Relaxed structures: Pnma YF3(010) on Fd-3m Si(110)

3 cells of YF3(010) on 4 of Si(110), with [101] along [1-10]; the film is strained by +2.2% and −1.6% in the plane and +0.2% along its normal. The learned potential PET-MAD placed the film on the substrate, for up to three pairs of terminations. DFT then relaxed up to 6 Å on each side of the interface, with the rest of the substrate held and the rest of the film rigid, and the same atoms of each slab alone.

The interface (108 F, 8 H, 96 Si and 36 Y atoms), relaxed in r2SCAN+rVV10:
248
Lattice="7.6806 0 0 0 10.862 0 0 0 57.6" pbc="T T F"
H 0.008 2.223 6.839
H 3.848 2.223 6.839
H 1.932 4.58 6.839
H 5.772 4.58 6.839
H 0.008 7.654 6.839
H 3.848 7.654 6.839
H 1.932 10.011 6.839
H 5.772 10.011 6.839
Si 1.927 0.02 8.055
Si 5.768 0.02 8.055
Si 0.008 1.355 8.056
Si 3.849 1.355 8.056
Si 1.927 5.451 8.055
Si 5.768 5.451 8.055
Si 0.008 6.786 8.056
Si 3.849 6.786 8.056
Si 0.006 2.723 9.955
Si 3.846 2.723 9.955
Si 1.927 4.077 9.954
Si 5.767 4.077 9.954
Si 0.006 8.154 9.955
Si 3.846 8.154 9.955
Si 1.927 9.508 9.954
Si 5.767 9.508 9.954
Si 1.922 0.004 11.869
Si 5.763 0.004 11.869
Si 0.004 1.359 11.868
Si 3.844 1.359 11.868
Si 1.922 5.435 11.869
Si 5.763 5.435 11.869
Si 0.004 6.79 11.868
Si 3.844 6.79 11.868
Si 0 2.716 13.783
Si 3.84 2.716 13.783
Si 1.92 4.073 13.783
Si 5.76 4.073 13.783
Si 0 8.146 13.783
Si 3.84 8.146 13.783
Si 1.92 9.504 13.783
Si 5.76 9.504 13.783
Si 1.92 0 15.703
Si 5.76 0 15.703
Si 0 1.358 15.703
Si 3.84 1.358 15.703
Si 1.92 5.431 15.703
Si 5.76 5.431 15.703
Si 0 6.789 15.703
Si 3.84 6.789 15.703
Si 0 2.716 17.623
Si 3.84 2.716 17.623
Si 1.92 4.073 17.623
Si 5.76 4.073 17.623
Si 0 8.146 17.623
Si 3.84 8.146 17.623
Si 1.92 9.504 17.623
Si 5.76 9.504 17.623
Si 1.92 0 19.543
Si 5.76 0 19.543
Si 0 1.358 19.543
Si 3.84 1.358 19.543
Si 1.92 5.431 19.543
Si 5.76 5.431 19.543
Si 0 6.789 19.543
Si 3.84 6.789 19.543
Si 0 2.716 21.463
Si 3.84 2.716 21.463
Si 1.92 4.073 21.463
Si 5.76 4.073 21.463
Si 0 8.146 21.463
Si 3.84 8.146 21.463
Si 1.92 9.504 21.463
Si 5.76 9.504 21.463
Si 1.92 0 23.383
Si 5.76 0 23.383
Si 0 1.358 23.383
Si 3.84 1.358 23.383
Si 1.92 5.431 23.383
Si 5.76 5.431 23.383
Si 0 6.789 23.383
Si 3.84 6.789 23.383
Si 5.753 9.427 25.245
Si 0.008 2.765 25.288
Si 3.848 2.782 25.293
Si 5.777 4.138 25.346
Si 0.007 8.094 25.337
Si 1.921 9.447 25.252
Si 1.923 4.137 25.352
Si 3.831 8.08 25.352
Si 1.901 -0.001 27.097
Si 3.838 1.277 27.133
Si 7.658 1.323 27.134
Si 5.768 10.849 27.075
Si 5.798 5.459 27.317
Si 1.917 5.425 27.351
Si 0.028 6.841 27.353
Si 3.853 6.789 27.358
Si 3.815 2.999 28.632
Si 1.992 9.461 28.929
Si 5.824 9.48 28.926
Si 7.599 2.683 28.996
Si 1.833 4.002 29.253
Si 5.734 4.131 29.262
Si 0.05 8.195 29.302
Si 3.913 8.169 29.299
F 2.118 10.626 30.234
F 5.872 10.567 30.241
F 7.676 1.633 30.407
F 4.889 2.102 31.119
F 7.648 5.7 31.137
F 3.354 5.459 31.431
F 2.472 2.55 32.148
F 0.169 9.983 32.092
Y 6.244 0.811 32.209
Y 4.913 4.036 32.208
Y 3.764 7.613 32.228
Y 7.364 7.577 32.221
F 4.261 10.626 32.213
F 7.014 3.286 32.294
Y 1.32 4.484 32.26
F 5.489 6.286 32.301
Y 2.186 0.368 32.359
F 1.742 6.965 32.45
F 5.599 8.568 33.221
F 2.49 9.234 33.362
F 0.47 1.215 33.486
F 5.003 2.149 33.598
F 7.642 5.75 33.647
F 3.129 4.691 33.661
F 2.849 0.88 34.424
F 0.963 3.594 34.431
F 5.475 4.558 34.413
F 3.588 7.194 34.446
F 0.262 8.248 34.368
F 6.047 10.844 34.378
Y 4.728 1.327 35.693
Y 1.168 1.745 35.696
F 6.704 2.43 35.71
F 3.332 3.083 35.742
Y 7.303 4.944 35.684
Y 3.749 5.319 35.714
F 1.603 6.115 35.696
F 5.924 6.773 35.664
Y 2.156 8.53 35.667
Y 6.276 8.983 35.671
F 4.126 9.661 35.651
F 0.806 10.358 35.662
F 6.081 -0.001 36.968
F 2.88 0.897 36.971
F 0.961 3.62 36.968
F 5.44 4.517 36.971
F 3.521 7.241 36.968
F 0.32 8.138 36.971
F 0.54 1.199 37.83
F 5.018 2.097 37.831
F 3.1 4.82 37.83
F 7.578 5.718 37.831
F 5.661 8.441 37.83
F 2.458 9.339 37.831
Y 2.237 0.359 39.113
Y 6.373 0.773 39.112
F 2.644 2.608 39.113
F 6.95 3.267 39.112
Y 4.797 3.98 39.113
Y 1.253 4.393 39.112
F 5.204 6.228 39.113
F 1.83 6.887 39.112
Y 7.357 7.601 39.113
Y 3.813 8.014 39.112
F 0.084 9.849 39.113
F 4.39 10.508 39.112
F 0.539 1.198 40.396
F 5.018 2.099 40.395
F 3.099 4.819 40.396
F 7.578 5.719 40.395
F 5.659 8.439 40.396
F 2.458 9.34 40.395
F 6.081 0 41.256
F 2.88 0.896 41.256
F 0.961 3.621 41.256
F 5.44 4.517 41.256
F 3.521 7.242 41.256
F 0.32 8.137 41.256
Y 4.727 1.328 42.537
Y 1.182 1.739 42.537
F 6.711 2.449 42.538
F 3.333 3.109 42.536
Y 7.287 4.948 42.537
Y 3.742 5.36 42.537
F 1.59 6.07 42.538
F 5.894 6.729 42.536
Y 2.167 8.569 42.537
Y 6.303 8.98 42.537
F 4.15 9.691 42.538
F 0.773 10.35 42.536
F 6.081 -0.001 43.818
F 2.88 0.897 43.821
F 0.961 3.62 43.818
F 5.44 4.517 43.821
F 3.521 7.241 43.818
F 0.32 8.138 43.821
F 0.54 1.199 44.68
F 5.018 2.097 44.681
F 3.1 4.82 44.68
F 7.578 5.718 44.681
F 5.661 8.441 44.68
F 2.458 9.339 44.681
Y 2.236 0.361 45.971
Y 6.372 0.779 45.97
F 2.642 2.607 45.958
F 6.952 3.268 45.959
Y 4.796 3.982 45.971
Y 1.252 4.4 45.97
F 5.203 6.227 45.958
F 1.831 6.889 45.959
Y 7.357 7.603 45.971
Y 3.812 8.021 45.97
F 0.082 9.848 45.958
F 4.392 10.51 45.959
F 0.544 1.177 47.267
F 5.042 2.104 47.27
F 3.104 4.798 47.267
F 7.603 5.725 47.27
F 5.664 8.419 47.267
F 2.482 9.346 47.27
F 2.907 0.932 48.094
F 0.936 3.579 48.092
F 5.467 4.552 48.094
F 3.496 7.199 48.092
F 0.347 8.173 48.094
F 6.056 10.82 48.092
Y 4.712 1.248 49.418
Y 1.243 1.773 49.415
Y 7.273 4.869 49.418
Y 3.803 5.394 49.415
Y 2.152 8.49 49.418
Y 6.363 9.014 49.415
F 6.672 2.366 49.478
F 3.4 3.171 49.478
F 1.552 5.987 49.478
F 5.96 6.792 49.478
F 4.112 9.608 49.478
F 0.84 10.412 49.478
F 2.888 1.002 50.683
F 0.864 3.572 50.685
F 5.449 4.623 50.683
F 3.424 7.193 50.685
F 0.328 8.244 50.683
F 5.984 10.814 50.685

The strained slab of Pnma YF3(010) alone (108 F and 36 Y atoms), relaxed in r2SCAN+rVV10:
144
Lattice="7.6806 0 0 0 10.862 0 0 0 33.6" pbc="T T F"
F 0.551 1.093 6.968
F 5.139 2.151 6.969
F 3.112 4.712 6.968
F 0.021 5.772 6.968
F 5.675 8.336 6.969
F 2.58 9.392 6.968
Y 2.195 0.32 8.225
Y 6.415 0.857 8.226
F 2.604 2.543 8.163
F 7.016 3.352 8.164
Y 4.757 3.942 8.225
Y 1.296 4.477 8.225
F 5.165 6.165 8.163
F 1.898 6.973 8.164
Y 7.32 7.563 8.225
Y 3.858 8.099 8.225
F 0.048 9.786 8.165
F 4.456 10.593 8.163
F 0.54 1.161 9.548
F 5.073 2.139 9.548
F 3.102 4.781 9.548
F 7.633 5.759 9.548
F 5.663 8.4 9.549
F 2.513 9.38 9.548
F 2.905 0.921 10.36
F 0.965 3.609 10.36
F 5.466 4.543 10.36
F 3.527 7.229 10.36
F 0.346 8.163 10.361
F 6.086 10.851 10.36
Y 4.752 1.31 11.664
Y 1.216 1.739 11.665
F 6.737 2.441 11.669
F 3.371 3.111 11.672
Y 7.313 4.93 11.665
Y 3.776 5.359 11.665
F 1.617 6.061 11.67
F 5.932 6.732 11.673
Y 2.193 8.551 11.665
Y 6.337 8.98 11.665
F 4.178 9.682 11.67
F 0.811 10.353 11.672
F 2.908 0.895 12.946
F 0.989 3.619 12.944
F 5.468 4.516 12.946
F 3.549 7.239 12.944
F 0.348 8.136 12.946
F 6.109 10.86 12.944
F 0.568 1.198 13.806
F 5.046 2.096 13.807
F 3.129 4.819 13.806
F 7.606 5.716 13.807
F 5.689 8.439 13.806
F 2.486 9.337 13.807
Y 2.265 0.358 15.089
Y 6.401 0.771 15.088
F 2.672 2.606 15.089
F 6.978 3.265 15.088
Y 4.825 3.978 15.089
Y 1.281 4.392 15.088
F 5.232 6.227 15.089
F 1.858 6.886 15.088
Y 7.386 7.599 15.089
Y 3.841 8.012 15.088
F 0.112 9.848 15.089
F 4.418 10.507 15.088
F 0.567 1.196 16.372
F 5.046 2.097 16.371
F 3.127 4.817 16.372
F 7.607 5.718 16.371
F 5.688 8.438 16.372
F 2.486 9.338 16.371
F 2.908 0.895 17.231
F 0.989 3.62 17.231
F 5.468 4.515 17.231
F 3.549 7.24 17.231
F 0.348 8.136 17.231
F 6.109 10.861 17.231
Y 4.755 1.326 18.513
Y 1.21 1.737 18.513
F 6.739 2.448 18.514
F 3.362 3.107 18.512
Y 7.315 4.947 18.513
Y 3.771 5.358 18.513
F 1.618 6.069 18.514
F 5.922 6.728 18.512
Y 2.195 8.568 18.513
Y 6.331 8.979 18.513
F 4.179 9.689 18.514
F 0.801 10.349 18.512
F 2.908 0.895 19.796
F 0.989 3.619 19.794
F 5.468 4.516 19.796
F 3.549 7.239 19.794
F 0.348 8.136 19.796
F 6.109 10.86 19.794
F 0.568 1.198 20.655
F 5.046 2.096 20.657
F 3.129 4.819 20.655
F 7.606 5.716 20.657
F 5.689 8.439 20.655
F 2.486 9.337 20.657
Y 2.264 0.36 21.947
Y 6.4 0.778 21.946
F 2.671 2.605 21.933
F 6.98 3.267 21.934
Y 4.825 3.98 21.947
Y 1.28 4.398 21.946
F 5.231 6.226 21.933
F 1.86 6.887 21.934
Y 7.385 7.601 21.947
Y 3.84 8.019 21.946
F 0.11 9.846 21.933
F 4.42 10.508 21.934
F 0.572 1.176 23.243
F 5.071 2.103 23.246
F 3.132 4.797 23.243
F 7.631 5.723 23.246
F 5.693 8.417 23.243
F 2.51 9.344 23.246
F 2.935 0.93 24.07
F 0.964 3.577 24.068
F 5.496 4.551 24.07
F 3.524 7.198 24.068
F 0.375 8.172 24.07
F 6.084 10.818 24.068
Y 4.741 1.247 25.394
Y 1.271 1.771 25.391
Y 7.301 4.868 25.394
Y 3.831 5.392 25.391
Y 2.18 8.488 25.394
Y 6.391 9.013 25.391
F 6.7 2.365 25.454
F 3.428 3.169 25.454
F 1.58 5.986 25.454
F 5.989 6.79 25.454
F 4.14 9.606 25.454
F 0.868 10.411 25.454
F 2.917 1.001 26.658
F 0.892 3.571 26.66
F 5.477 4.622 26.658
F 3.453 7.191 26.66
F 0.356 8.242 26.658
F 6.013 10.812 26.66
